Relaxed point defects in La3Ir2 (R-3)

Each is one defect in a periodic cell, named by the atoms that it adds and removes. Nearby atoms may have rearranged, and its site needn't be the most stable one. Unless it was free, the lattice is the bulk crystal's, which may come from another functional.

Cd in place of one La atom (CdIr24La35, net moment 0.1 μB), relaxed in r2SCAN:
60
Lattice="0 10.2928 5.8157 8.9138 -5.1464 5.8157 8.9138 5.1464 -5.8157" pbc="T T T"
La 8.914 5.146 -2.514
Ir 9.902 2.477 -1.677
Ir 6.108 5.625 -1.677
Ir 10.731 7.337 -1.677
La 6.803 2.476 -1.282
La 12.281 4.653 -1.282
La 7.657 8.309 -1.282
Cd 0 0 0
La 8.914 0 0
La 4.457 7.72 0
La 14.741 -0.523 1.198
La 1.09 2.934 1.198
La 10.91 13.028 1.198
La 5.699 -0.602 1.301
La 10.003 3.08 1.27
La 6.58 5.236 1.27
La 15.499 5.236 1.301
La 10.158 7.123 1.27
La 5.543 10.805 1.301
Ir 11.49 0.401 1.628
Ir 3.516 5.288 1.628
Ir 11.736 9.75 1.628
Ir 2.725 0.337 1.692
Ir 7.286 2.084 1.661
Ir 16.174 2.191 1.692
Ir 12.38 5.268 1.661
Ir 7.076 8.088 1.661
Ir 7.843 12.911 1.692
La 4.459 2.586 2.369
La 13.358 2.569 2.369
La 8.924 10.284 2.369
La 8.904 0.009 3.447
La 4.469 7.724 3.447
La 13.368 7.707 3.447
Ir 9.984 -2.618 4.123
Ir 1.654 8.102 4.123
Ir 15.103 9.956 4.123
Ir 6.092 0.543 4.188
Ir 10.752 2.205 4.155
Ir 5.448 5.025 4.155
Ir 14.312 5.004 4.188
Ir 10.542 8.209 4.155
Ir 6.338 9.892 4.188
La 12.284 -0.512 4.515
La 7.669 3.17 4.546
La 2.328 5.057 4.515
La 11.248 5.057 4.546
La 7.824 7.212 4.546
La 12.129 10.894 4.515
La 6.918 -2.735 4.618
La 16.737 7.358 4.618
La 3.086 10.816 4.618
La 4.457 2.573 5.816
La 10.171 1.983 7.097
La 5.546 5.639 7.097
La 11.024 7.816 7.097
Ir 7.096 2.956 7.493
Ir 11.72 4.668 7.493
Ir 7.925 7.816 7.493
La 8.914 5.146 8.33

Cd in place of one Ir atom (CdIr23La36, net moment 2.2 μB), relaxed in r2SCAN:
60
Lattice="0 10.2928 5.8157 8.9138 -5.1464 5.8157 8.9138 5.1464 -5.8157" pbc="T T T"
La 8.972 5.217 -2.385
Ir 9.878 2.466 -1.655
Ir 6.143 5.676 -1.606
Ir 10.789 7.338 -1.639
La 6.888 2.691 -1.264
La 7.661 8.329 -1.258
La 12.293 4.634 -1.227
La 9.041 0.028 0.03
La 5.498 10.838 1.103
La 14.592 -0.623 1.298
La 1.065 3.09 1.265
La 9.995 3.128 1.318
La 15.523 5.229 1.29
La 6.631 5.301 1.338
La 10.192 7.101 1.311
La 11.082 13.017 1.295
La 5.708 -0.597 1.519
Ir 7.304 2.051 1.606
Ir 3.464 5.254 1.631
Ir 11.77 9.799 1.649
Ir 2.589 0.422 1.699
Ir 11.547 0.375 1.658
Ir 16.191 2.051 1.681
Ir 12.419 5.269 1.661
Ir 7.922 12.973 1.672
Ir 7.01 8.187 1.774
La 8.998 10.328 2.286
La 4.48 2.605 2.355
La 13.376 2.553 2.369
La 4.276 7.52 3.395
La 13.379 7.744 3.425
La 8.94 -0.011 3.453
Ir 9.853 -2.71 4.15
Ir 14.32 5.006 4.11
Cd 6.261 9.847 4.098
Ir 15.222 9.902 4.148
Ir 6.114 0.487 4.209
Ir 10.803 2.156 4.152
Ir 5.421 4.966 4.159
Ir 1.586 8.245 4.158
Ir 10.573 8.248 4.168
La 12.321 -0.533 4.534
La 7.699 3.181 4.501
La 11.239 5.04 4.534
La 7.944 7.089 4.514
La 16.765 7.194 4.489
La 12.176 10.938 4.503
La 6.791 -2.684 4.557
La 2.23 4.989 4.552
La 3.095 10.878 4.569
La 4.493 2.604 5.813
La 13.352 2.567 5.822
La 17.753 10.257 5.831
La 10.103 1.96 7.057
La 5.54 5.738 7.069
La 11.075 7.793 7.115
Ir 7.062 2.976 7.441
Ir 7.971 7.896 7.412
Ir 11.723 4.604 7.49
La 8.891 5.157 8.176

One La vacancy (Ir24La35, net moment 0.5 μB), relaxed in r2SCAN:
59
Lattice="0 10.2928 5.8157 8.9138 -5.1464 5.8157 8.9138 5.1464 -5.8157" pbc="T T T"
La 8.914 5.238 -2.34
Ir 10.059 2.652 -1.693
Ir 6.118 5.74 -1.587
Ir 10.786 7.398 -1.649
La 12.332 4.694 -1.301
La 7.681 8.405 -1.237
La 6.988 2.457 -1.119
La 0.018 0.052 0.022
La 4.475 7.772 0.022
La 5.878 -0.428 1.162
La 10.043 2.938 1.162
La 14.652 -0.572 1.344
La 1.073 3.146 1.281
La 6.613 5.318 1.343
La 15.54 5.312 1.281
La 10.172 7.211 1.292
La 5.597 10.839 1.292
La 11.027 12.986 1.292
Ir 2.6 0.459 1.63
Ir 12.451 5.333 1.63
Ir 11.746 0.376 1.737
Ir 16.22 2.119 1.693
Ir 7.245 2.328 1.737
Ir 3.498 5.331 1.693
Ir 7.128 8.187 1.734
Ir 11.703 9.862 1.734
Ir 7.965 12.987 1.734
La 4.433 2.63 2.383
La 13.414 2.66 2.383
La 8.932 10.345 2.739
La 8.932 0.053 3.121
La 4.45 7.737 3.476
La 13.432 7.767 3.476
Ir 9.9 -2.589 4.126
Ir 6.16 0.535 4.126
Ir 10.736 2.211 4.126
Ir 10.619 8.069 4.123
Ir 6.117 10.022 4.122
Ir 5.413 5.064 4.229
Ir 14.366 5.067 4.167
Ir 1.644 8.278 4.167
Ir 15.265 9.938 4.229
La 11.251 5.079 4.515
La 3.212 10.969 4.515
La 6.838 -2.589 4.567
La 12.266 -0.441 4.567
La 7.692 3.187 4.567
La 2.324 5.086 4.579
La 16.791 7.252 4.579
La 7.821 7.46 4.697
La 11.986 10.826 4.697
La 4.475 2.625 5.837
La 10.876 7.941 6.978
La 10.182 1.993 7.097
La 5.531 5.704 7.159
Ir 11.745 4.658 7.446
Ir 7.078 3 7.509
Ir 7.805 7.746 7.552
La 8.949 5.16 8.199

One Ir vacancy (Ir23La36, net moment 2.1 μB), relaxed in r2SCAN:
59
Lattice="0 10.2928 5.8157 8.9138 -5.1464 5.8157 8.9138 5.1464 -5.8157" pbc="T T T"
La 8.955 5.18 -2.361
Ir 9.788 2.409 -1.673
Ir 6.126 5.604 -1.628
Ir 10.801 7.358 -1.642
La 6.791 2.6 -1.325
La 7.682 8.34 -1.268
La 12.3 4.653 -1.224
La 8.92 0.005 0.004
La 4.452 7.686 0.012
La 5.546 10.803 1.188
La 14.569 -0.637 1.298
La 1.034 3.074 1.287
La 9.976 3.079 1.297
La 6.623 5.241 1.304
La 15.504 5.25 1.289
La 10.211 7.099 1.281
La 11.085 12.995 1.287
La 5.667 -0.604 1.488
Ir 7.236 2.002 1.543
Ir 11.77 9.816 1.644
Ir 2.568 0.411 1.695
Ir 11.489 0.383 1.657
Ir 16.178 2.025 1.699
Ir 3.539 5.324 1.676
Ir 12.425 5.274 1.671
Ir 7.106 8.11 1.655
Ir 7.874 12.91 1.672
La 8.979 10.288 2.294
La 4.448 2.605 2.352
La 13.371 2.555 2.379
La 13.382 7.75 3.434
La 4.511 7.764 3.441
La 8.906 -0.009 3.45
Ir 9.832 -2.735 4.147
Ir 14.346 5.019 4.148
Ir 5.452 5.058 4.145
Ir 6.094 0.504 4.181
Ir 10.782 2.173 4.162
Ir 1.667 8.228 4.171
Ir 10.534 8.258 4.169
Ir 15.252 9.886 4.158
La 12.291 -0.531 4.544
La 7.701 3.195 4.526
La 11.276 5.037 4.538
La 2.328 5.091 4.518
La 7.932 7.115 4.476
La 16.776 7.178 4.499
La 12.11 10.93 4.516
La 6.766 -2.694 4.558
La 3.081 10.935 4.581
La 4.495 2.639 5.804
La 17.74 10.244 5.837
La 10.166 1.957 7.102
La 5.553 5.743 7.08
La 11.057 7.814 7.108
Ir 7.922 7.894 7.386
Ir 7.059 2.987 7.456
Ir 11.821 4.609 7.539
La 8.915 5.143 8.181
